Relaxed structures: Ag2CdSiS4

In Ag2CdSiS4, one Cd atom in 4 was replaced by Ge, Se or Ta. All runs used one cell of 32 atoms, in which the atoms and the lattice relaxed.

Ag2CdSiS4 (Pmn21), relaxed in vdW-DF3-opt2 (Quantum ESPRESSO):
{"group": "Pmn2_1", "cell": {"a": 7.642, "b": 6.996, "c": 6.616}, "sites": [["Ag", "4b", 0.2401, 0.824, 0.9981], ["Cd", "2a", 0, 0.6372, 0.5201], ["S", "2a", 0, 0.3155, 0.6939], ["S", "2a", 0, 0.6085, 0.1338], ["S", "4b", 0.2274, 0.1685, 0.1221], ["Si", "2a", 0, 0.3227, 0.018]]}

Ge substituting for Cd in Ag2CdSiS4 (Pmn21), 1 in 4, relaxed in r2SCAN (our DFT code):
32
Lattice="0 -6.9504 -6.5729 0 6.8571 -6.4742 7.9349 -0.0467 -6.5235" pbc="T T T"
Ag 5.891 1.152 -16.211
S 5.86 -1.343 -15.529
Ag 1.947 -1.314 -13.052
Ag 6.055 -1.371 -12.993
Cd 3.932 2.367 -12.896
S 6.193 1.135 -12.363
S 6.168 -5.816 -12.255
S 1.767 1.088 -12.205
S 3.95 -2.283 -11.806
S 3.985 4.62 -11.757
Ag 5.951 1.095 -9.852
Cd 0 -2.61 -9.695
Si 3.838 -2.324 -9.673
Ag 2.044 1.199 -9.687
Si 4.097 4.579 -9.624
S 3.876 -4.338 -8.972
S 2.075 -1.297 -9.005
S 5.516 -1.257 -8.969
S 4.059 2.566 -8.922
S 2.419 5.646 -8.92
S 0 2.364 -8.634
S 0 -4.854 -8.544
Ag 1.88 -1.324 -6.469
Ag 5.988 -1.268 -6.528
Si 0 2.268 -6.47
Si 0 -4.769 -6.41
Cd 4.003 2.414 -6.373
S 1.742 1.182 -5.84
S 0 4.231 -5.679
S 0 -2.788 -5.566
Ag 1.983 1.141 -3.329
Ge 0 -2.215 -3.086

Ge substituting for Cd in Ag2CdSiS4 (Pmn21), 1 in 4, relaxed in PBEsol (our DFT code):
32
Lattice="0 -6.8119 -6.4957 0 6.7364 -6.415 7.8903 -0.0377 -6.4554" pbc="T T T"
Ag 5.885 1.166 -16.064
S 5.835 -1.272 -15.339
Ag 6.012 -1.35 -12.853
Ag 1.937 -1.298 -12.926
Cd 3.917 2.328 -12.771
S 6.141 1.1 -12.202
S 6.119 -5.71 -12.117
S 1.772 1.064 -12.076
S 3.926 -2.198 -11.709
S 3.964 4.576 -11.668
Ag 5.923 1.112 -9.739
Cd 0 -2.531 -9.59
Si 3.814 -2.266 -9.569
Ag 2.005 1.204 -9.609
Si 4.076 4.508 -9.529
S 3.872 -4.29 -8.884
S 2.056 -1.234 -8.883
S 5.504 -1.201 -8.871
S 4.018 2.484 -8.844
S 2.386 5.573 -8.83
S 0 2.289 -8.558
Ag 5.953 -1.26 -6.471
Ag 1.879 -1.313 -6.397
Si 0 2.214 -6.394
Si 0 -4.666 -6.341
Cd 3.973 2.366 -6.316
S 1.749 1.138 -5.747
S 0 4.197 -5.627
S 0 -2.682 -5.501
Ag 1.968 1.15 -3.284
Ge 0 -2.144 -3.018
S 0 2.038 -1.986

Ge substituting for Cd in Ag2CdSiS4 (Pmn21), 1 in 4, relaxed in r2SCAN+D3(BJ) (our DFT code):
32
Lattice="0 -6.8991 -6.5495 0 6.7981 -6.4422 7.8899 -0.0505 -6.4959" pbc="T T T"
Ag 5.857 1.14 -16.133
S 5.843 -1.339 -15.468
Ag 6.021 -1.38 -12.952
Ag 1.938 -1.322 -12.992
Cd 3.904 2.332 -12.832
S 6.154 1.107 -12.323
S 6.129 -5.79 -12.193
S 1.761 1.058 -12.139
S 3.935 -2.269 -11.755
S 3.955 4.579 -11.701
Ag 5.913 1.098 -9.836
Cd 0 -2.621 -9.654
Si 3.811 -2.306 -9.629
Ag 2.033 1.19 -9.637
Si 4.079 4.543 -9.575
S 2.046 -1.288 -8.972
S 3.851 -4.312 -8.927
S 5.465 -1.223 -8.916
S 4.039 2.536 -8.873
S 2.425 5.625 -8.862
S 0 2.355 -8.606
Ag 1.869 -1.33 -6.456
Ag 5.952 -1.272 -6.496
Si 0 2.245 -6.45
Si 0 -4.748 -6.382
Cd 3.986 2.383 -6.336
S 1.736 1.157 -5.827
S 0 -2.771 -5.55
S 0 4.195 -5.646
Ag 1.977 1.149 -3.34
Ge 0 -2.168 -3.083
S 0 2.044 -1.961

Ge substituting for Cd in Ag2CdSiS4 (Pmn21), 1 in 4, relaxed in HSE06 (our DFT code):
32
Lattice="0 -7.0073 -6.5785 0 6.9179 -6.4846 7.9581 -0.0447 -6.5316" pbc="T T T"
Ag 5.914 1.143 -16.243
S 5.865 -1.368 -15.554
Ag 1.963 -1.302 -13.056
Ag 6.063 -1.351 -12.996
Cd 3.953 2.403 -12.921
S 6.214 1.169 -12.363
S 6.189 -5.835 -12.292
S 1.769 1.127 -12.245
S 3.96 -2.313 -11.821
S 3.998 4.649 -11.774
Ag 5.957 1.096 -9.823
Cd 0 -2.614 -9.718
Si 3.856 -2.348 -9.687
Ag 2.045 1.188 -9.712
Si 4.102 4.614 -9.64
S 3.903 -4.36 -8.985
S 2.093 -1.323 -9.023
S 5.541 -1.29 -8.992
S 4.055 2.603 -8.938
S 2.417 5.673 -8.945
S 0 -4.857 -8.562
S 0 2.358 -8.631
Ag 1.895 -1.307 -6.465
Ag 5.995 -1.257 -6.524
Si 0 2.288 -6.468
Si 0 -4.787 -6.428
Cd 4.005 2.448 -6.39
S 1.744 1.214 -5.831
S 0 4.261 -5.7
S 0 -2.813 -5.581
Ag 2.001 1.14 -3.292
Ge 0 -2.286 -3.08

Se substituting for Cd in Ag2CdSiS4 (Pmn21), 1 in 4, relaxed in r2SCAN (our DFT code):
32
Lattice="0 -6.9668 -6.7909 0 6.7643 -6.5763 7.8317 -0.1013 -6.6836" pbc="T T T"
Ag 5.921 1.108 -16.727
S 5.753 -1.441 -16.023
Ag 6.031 -1.436 -13.495
Ag 2.007 -1.43 -13.24
Cd 3.849 2.267 -13.236
S 6.096 -5.895 -12.655
S 6.085 1.009 -12.659
S 1.736 0.971 -12.548
S 4.028 -2.397 -12.084
S 3.804 4.469 -11.976
Ag 5.811 0.92 -10.146
Si 3.816 -2.434 -9.97
Ag 1.911 1.21 -10.043
Si 4.015 4.431 -9.863
Cd 0 -2.753 -9.84
S 2.079 -1.34 -9.34
S 3.858 -4.433 -9.231
S 5.421 -1.356 -9.072
S 3.974 2.433 -9.124
S 2.41 5.51 -8.965
S 0 2.5 -8.681
Si 0 -4.771 -6.761
Ag 1.8 -1.334 -6.811
Ag 5.825 -1.329 -6.556
Cd 3.983 2.369 -6.553
Si 0 2.248 -6.452
S 0 -2.85 -6.003
S 1.746 1.111 -5.976
S 0 4.171 -5.631
Ag 2.021 1.021 -3.463
Se 0 -2.103 -2.593
S 0 1.904 -2.102

Se substituting for Cd in Ag2CdSiS4 (Pmn21), 1 in 4, relaxed in PBEsol (our DFT code):
32
Lattice="0 -6.8278 -6.7002 0 6.6419 -6.5013 7.7847 -0.093 -6.6008" pbc="T T T"
Ag 5.92 1.105 -16.512
S 5.727 -1.372 -15.797
Ag 6.025 -1.412 -13.33
Ag 2.021 -1.406 -13.08
Cd 3.84 2.223 -13.084
S 6.045 -5.784 -12.476
S 6.036 0.976 -12.469
S 1.739 0.951 -12.377
S 4.024 -2.313 -11.967
Ag 5.791 0.927 -9.999
Si 3.795 -2.376 -9.85
Ag 1.865 1.198 -9.912
Cd 0 -2.662 -9.762
Si 3.99 4.358 -9.751
S 2.058 -1.279 -9.196
S 3.849 -4.386 -9.13
S 3.935 2.349 -9.03
S 5.411 -1.308 -8.944
S 2.374 5.426 -8.845
S 0 2.416 -8.612
Si 0 -4.665 -6.665
Ag 1.759 -1.319 -6.729
Ag 5.763 -1.313 -6.479
Cd 3.945 2.316 -6.483
Si 0 2.201 -6.381
S 1.748 1.069 -5.869
S 0 -2.762 -5.843
S 0 4.157 -5.61
S 3.76 -2.22 -5.367
Ag 1.994 1.02 -3.399
Se 0 -2.043 -2.58
S 0 1.878 -2.104

Se substituting for Cd in Ag2CdSiS4 (Pmn21), 1 in 4, relaxed in vdW-DF3-opt2 (Quantum ESPRESSO):
32
Lattice="0 -6.8966 -6.7831 0 6.7058 -6.5788 7.8137 -0.0954 -6.681" pbc="T T T"
Ag 5.936 1.153 -16.732
S 5.756 -1.381 -16.022
Ag 6.18 -1.446 -13.55
Ag 2.077 -1.482 -13.215
Cd 3.839 2.261 -13.228
S 6.065 0.982 -12.663
S 6.065 -5.883 -12.635
S 1.749 0.918 -12.533
S 4.117 -2.332 -12.075
Ag 5.809 0.938 -10.173
Ag 1.878 1.248 -10.051
Si 3.813 -2.394 -9.96
Cd 0 -2.721 -9.874
Si 4.001 4.407 -9.858
S 2.058 -1.286 -9.341
S 3.847 -4.406 -9.225
S 3.967 2.395 -9.123
S 5.403 -1.294 -9.029
S 2.411 5.507 -8.927
S 0 2.496 -8.709
Ag 1.634 -1.351 -6.869
Si 0 -4.755 -6.732
Ag 5.736 -1.386 -6.534
Si 0 2.235 -6.473
Cd 3.974 2.356 -6.547
S 1.749 1.078 -5.982
S 0 -2.872 -5.824
S 0 4.18 -5.662
S 3.697 -2.236 -5.395
Ag 2.005 1.033 -3.492
Se 0 -2.002 -2.59
S 0 1.881 -2.098

Se substituting for Cd in Ag2CdSiS4 (Pmn21), 1 in 4, relaxed in r2SCAN+D3(BJ) (our DFT code):
32
Lattice="0 -6.9102 -6.7569 0 6.6931 -6.5268 7.7789 -0.1086 -6.6419" pbc="T T T"
Ag 5.919 1.11 -16.604
S 5.725 -1.434 -15.937
Ag 6.061 -1.452 -13.441
Ag 2.023 -1.469 -13.151
Cd 3.814 2.226 -13.148
S 6.046 -5.888 -12.566
S 6.043 0.976 -12.603
S 1.733 0.913 -12.451
S 4.048 -2.382 -12.011
Ag 5.778 0.906 -10.113
Ag 1.86 1.218 -9.962
Si 3.789 -2.423 -9.911
Cd 0 -2.75 -9.78
Si 3.989 4.379 -9.796
S 2.054 -1.325 -9.295
S 3.824 -4.415 -9.178
S 3.955 2.387 -9.063
S 5.373 -1.336 -9.001
S 2.406 5.466 -8.886
S 0 2.515 -8.643
Ag 1.718 -1.343 -6.799
Si 0 -4.766 -6.705
Ag 5.756 -1.361 -6.51
Cd 3.965 2.335 -6.506
Si 0 2.231 -6.427
S 1.736 1.085 -5.961
S 0 -2.869 -5.89
S 0 4.138 -5.588
S 3.731 -2.274 -5.369
Ag 2.001 1.015 -3.471
Se 0 -2.007 -2.582
S 0 1.864 -2.075

Se substituting for Cd in Ag2CdSiS4 (Pmn21), 1 in 4, relaxed in HSE06 (our DFT code):
32
Lattice="0 -7.0254 -6.807 0 6.817 -6.5875 7.8643 -0.1042 -6.6973" pbc="T T T"
Ag 5.883 1.068 -16.78
S 5.755 -1.482 -16.046
Ag 6.011 -1.431 -13.485
Ag 1.999 -1.403 -13.268
Cd 3.878 2.286 -13.265
S 6.127 -5.907 -12.708
S 6.118 1.038 -12.667
S 1.737 1.014 -12.598
S 4.006 -2.435 -12.112
S 3.858 4.486 -12.002
Ag 5.847 0.901 -10.123
Ag 1.982 1.172 -10.082
Si 3.837 -2.473 -9.994
Cd 0 -2.75 -9.87
Si 4.027 4.448 -9.884
S 3.871 -4.468 -9.25
S 2.11 -1.377 -9.349
S 5.474 -1.426 -9.116
S 3.993 2.454 -9.141
S 2.39 5.496 -9.006
S 0 2.504 -8.677
Si 0 -4.776 -6.792
Ag 1.853 -1.327 -6.787
Ag 5.865 -1.299 -6.571
Cd 3.986 2.39 -6.568
Si 0 2.274 -6.456
S 0 -2.848 -6.066
S 1.746 1.143 -5.97
S 0 4.203 -5.649
Ag 2.018 1.005 -3.425
Se 0 -2.171 -2.601
S 0 1.964 -2.114

Ta substituting for Cd in Ag2CdSiS4 (Pmn21), 1 in 4, spin-polarized, relaxed in r2SCAN (our DFT code):
32
Lattice="0 -7.0282 -6.4355 0 7.1815 -6.5931 7.559 0.0767 -6.5143" pbc="T T T"
Ag 5.677 1.462 -16.328
S 5.412 -0.924 -15.414
Cd 3.745 2.716 -12.967
Ag 6.046 -1.244 -12.912
S 5.82 1.292 -12.354
S 1.753 1.206 -12.32
S 5.806 -5.899 -12.241
S 3.741 -2.076 -11.856
Ag 1.882 1.385 -9.814
Ag 5.63 1.474 -9.85
Si 3.793 4.968 -9.806
Si 3.766 -2.137 -9.727
Cd 0 -2.312 -9.297
S 1.976 6.106 -9.185
S 5.583 -0.999 -9.106
S 3.756 2.993 -9.018
S 3.803 -4.112 -8.939
S 2.147 -1.001 -8.9
S 0 2.607 -8.552
S 0 -4.652 -8.384
Ag 1.509 5.713 -6.766
Ag 6.05 -1.392 -6.687
Cd 3.814 2.64 -6.452
Ag 1.513 -1.32 -6.398
Si 0 2.336 -6.374
Si 0 -4.882 -6.266
S 1.739 1.216 -5.84
S 0 4.23 -5.416
S 3.818 -2.153 -5.341
S 0 -2.935 -5.163
Ag 1.929 1.397 -3.335
Ta 0 -2.363 -2.853

Ta substituting for Cd in Ag2CdSiS4 (Pmn21), 1 in 4, spin-polarized, relaxed in PBEsol (our DFT code):
32
Lattice="0 -6.8777 -6.3359 0 7.0538 -6.5195 7.5428 0.0881 -6.4277" pbc="T T T"
Ag 5.658 1.528 -16.138
S 5.376 -0.806 -15.214
Ag 6.058 -1.214 -12.788
Cd 3.736 2.66 -12.803
S 1.757 1.165 -12.156
S 5.795 1.261 -12.165
S 5.785 -5.801 -12.064
S 3.764 -1.984 -11.753
Ag 1.885 1.44 -9.71
Ag 5.635 1.466 -9.714
Si 3.778 4.901 -9.706
Si 3.764 -2.064 -9.614
Cd 0 -2.169 -9.027
S 5.596 -0.943 -8.954
S 1.947 6.022 -9.046
S 3.766 2.917 -8.917
S 3.777 -4.049 -8.825
S 2.167 -0.894 -8.787
S 0 2.527 -8.455
S 0 -4.556 -8.3
Ag 1.514 5.551 -6.683
Ag 6.028 -1.414 -6.592
Ag 1.485 -1.302 -6.36
Cd 3.807 2.572 -6.376
Si 0 2.295 -6.265
Si 0 -4.791 -6.175
S 1.748 1.173 -5.737
S 3.778 -2.072 -5.326
S 0 4.196 -5.301
S 0 -2.833 -5.071
Ag 1.908 1.378 -3.286
Ta 0 -2.321 -2.779

Ta substituting for Cd in Ag2CdSiS4 (Pmn21), 1 in 4, spin-polarized, relaxed in r2SCAN+D3(BJ) (our DFT code):
32
Lattice="0 -6.9744 -6.3733 0 7.1524 -6.5577 7.4957 0.089 -6.4655" pbc="T T T"
Ag 5.637 1.507 -16.225
S 5.361 -0.851 -15.293
Cd 3.712 2.718 -12.869
Ag 6.008 -1.238 -12.821
S 5.762 1.285 -12.267
S 5.747 -5.872 -12.15
S 1.749 1.192 -12.243
S 3.71 -2.029 -11.778
Ag 1.859 1.418 -9.759
Ag 5.562 1.501 -9.786
Si 3.736 -2.082 -9.654
Si 3.76 4.981 -9.747
Cd 0 -2.257 -9.166
S 1.957 6.119 -9.135
S 5.539 -0.945 -9.042
S 3.717 3.017 -8.952
S 3.779 -4.046 -8.86
S 2.135 -0.94 -8.828
S 0 2.603 -8.481
S 0 -4.612 -8.32
Ag 1.488 5.653 -6.735
Ag 6.007 -1.411 -6.643
Ag 1.487 -1.327 -6.355
Cd 3.784 2.629 -6.403
Si 0 2.323 -6.315
Si 0 -4.868 -6.212
S 1.733 1.196 -5.802
S 3.786 -2.118 -5.312
S 0 4.2 -5.339
S 0 -2.935 -5.112
Ag 1.934 1.412 -3.321
Ta 0 -2.341 -2.814

Ta substituting for Cd in Ag2CdSiS4 (Pmn21), 1 in 4, spin-polarized, relaxed in HSE06 (our DFT code):
32
Lattice="0 -7.0947 -6.4927 0 7.1882 -6.5848 7.589 0.0467 -6.5387" pbc="T T T"
Ag 5.716 1.34 -16.354
S 5.462 -1.08 -15.481
Cd 3.769 2.676 -12.999
Ag 5.947 -1.268 -12.924
S 5.857 1.275 -12.39
S 5.843 -5.928 -12.297
S 1.746 1.213 -12.343
S 3.718 -2.182 -11.877
S 3.871 4.96 -11.923
Ag 5.667 1.425 -9.87
Si 3.78 -2.23 -9.751
Ag 1.873 1.293 -9.816
Si 3.809 4.911 -9.797
Cd 0 -2.432 -9.469
S 5.584 -1.078 -9.154
S 2.005 6.064 -9.2
S 3.826 -4.208 -8.976
S 3.763 2.934 -9.022
S 2.127 -1.127 -8.942
S 0 2.585 -8.597
S 0 -4.72 -8.44
Ag 1.54 5.82 -6.75
Ag 6.049 -1.322 -6.704
Cd 3.82 2.629 -6.461
Ag 1.642 -1.315 -6.386
Si 0 2.339 -6.426
Si 0 -4.879 -6.314
S 1.732 1.229 -5.852
S 0 4.247 -5.507
S 0 -2.935 -5.253
Ag 1.922 1.378 -3.331
Ta 0 -2.389 -2.909
